Relaxed crystal structures

Rb2KInF6 (Fm-3m), relaxed in PBE:
{"group": "Fm-3m", "cell": {"a": 9.302}, "sites": [["Rb", "8c", 0.25, 0.25, 0.25], ["K", "4a", 0, 0, 0], ["In", "4b", 0.5, 0.5, 0.5], ["F", "24e", 0.2739, 0, 0]]}

Cs2RbBiF6 (Fm-3m), relaxed in PBE:
{"group": "Fm-3m", "cell": {"a": 9.988}, "sites": [["Cs", "8c", 0.25, 0.25, 0.25], ["Rb", "4a", 0, 0, 0], ["Bi", "4b", 0.5, 0.5, 0.5], ["F", "24e", 0.2716, 0, 0]]}

RbSbF6 (I41), relaxed in PBE:
{"group": "I4_1", "cell": {"a": 6.854, "c": 24.444}, "sites": [["Rb", "4a", 0, 0, 0.169], ["Sb", "4a", 0, 0, 0.0044], ["F", "8b", 0.1096, 0.1586, 0.0615], ["F", "8b", 0.1198, 0.1605, 0.9492], ["F", "8b", 0.2323, 0.8422, 1.0021]]}

RbNbF6 (P42/mmc), relaxed in PBE:
{"group": "P4_2/mmc", "cell": {"a": 7.068, "c": 12.349}, "sites": [["Rb", "2e", 0, 0, 0.25], ["Nb", "2c", 0, 0.5, 0], ["F", "8o", 0, 0.3062, 0.1104], ["F", "4m", 0.2676, 0.5, 0]]}

RbNbF6 (Fm-3m), relaxed in PBE:
{"group": "Fm-3m", "cell": {"a": 9.556}, "sites": [["Rb", "4a", 0, 0, 0], ["Nb", "4b", 0.5, 0.5, 0.5], ["F", "24e", 0.2992, 0, 0]]}

RbBF4 (F-43m), relaxed in PBE:
{"group": "F-43m", "cell": {"a": 9.566}, "sites": [["Rb", "4a", 0, 0, 0], ["B", "4c", 0.25, 0.25, 0.25], ["F", "16e", 0.1646, 0.1646, 0.1646]]}

RbNbF6 (I41), relaxed in PBE:
{"group": "I4_1", "cell": {"a": 6.82, "c": 24.587}, "sites": [["Rb", "4a", 0, 0, 0.1645], ["Nb", "4a", 0, 0, 0.0005], ["F", "8b", 0.1049, 0.1585, 0.058], ["F", "8b", 0.1247, 0.1627, 0.947], ["F", "8b", 0.2321, 0.8413, 0.9961]]}

RbSbF6 (C2/m), relaxed in PBE:
{"group": "C2/m", "cell": {"a": 11.631, "b": 6.74, "c": 6.716, "beta": 125.24}, "sites": [["Rb", "2a", 0, 0, 0], ["Sb", "2d", 0, 0.5, 0.5], ["F", "4i", 0.2988, 0, 0.3285], ["F", "8j", 0.0147, 0.2984, 0.7159]]}

RbSbF6 (P1), relaxed in PBE:
{"group": "P1", "cell": {"a": 6.845, "b": 6.845, "c": 13.174, "alpha": 106.94, "beta": 103.61, "gamma": 90.05}, "sites": [["Sb", "1a", 0, 0, 0], ["Sb", "1a", 0.2698, 0.7568, 0.5], ["Rb", "1a", 0.1753, 0.161, 0.329], ["Rb", "1a", 0.4229, 0.928, 0.8292], ["F", "1a", 0.1684, 0.2168, 0.1154], ["F", "1a", 0.8239, 0.7836, 0.8886], ["F", "1a", 0.9479, 0.898, 0.1132], ["F", "1a", 0.2275, 0.8368, 0.989], ["F", "1a", 0.0649, 0.1063, 0.8909], ["F", "1a", 0.7687, 0.1594, 0.0021], ["F", "1a", 0.1696, 0.9336, 0.6163], ["F", "1a", 0.3733, 0.5716, 0.3877], ["F", "1a", 0.4853, 0.7123, 0.6123], ["F", "1a", 0.4229, 0.9846, 0.4912], ["F", "1a", 0.0537, 0.8133, 0.3916], ["F", "1a", 0.1114, 0.524, 0.4998]]}
